Relaxed point defects in CaBiPd6 (Pmma)

Each is one defect in a periodic cell, named by the atoms that it adds and removes. Nearby atoms may have rearranged, and its site needn't be the most stable one. Unless it was free, the lattice is the bulk crystal's, which may come from another functional.

One interstitial H atom (Bi2Ca2HPd12), relaxed in r2SCAN with the lattice free:
17
Lattice="0 -4.1141 -0.0035 -5.7883 -4.1141 -0.0035 0 -8.238 -11.6502" pbc="T T T"
Pd -2.839 -10.241 -11.624
Pd -0.064 -10.241 -11.624
Ca -4.346 -12.324 -10.229
Pd -1.452 -12.324 -10.187
Pd -5.774 -10.265 -8.718
Pd -2.918 -10.265 -8.718
Bi -1.452 -8.207 -7.409
Pd -4.346 -12.321 -7.246
Pd -2.894 -10.267 -5.859
Pd -0.009 -6.153 -5.855
Pd -1.452 -8.213 -4.46
Bi -4.346 -8.208 -4.349
Pd -2.872 -6.151 -2.994
Pd -0.031 -6.151 -2.994
Pd -4.346 -8.263 -1.551
Ca -1.452 -4.071 -1.47
H -4.346 -6.74 -0.638
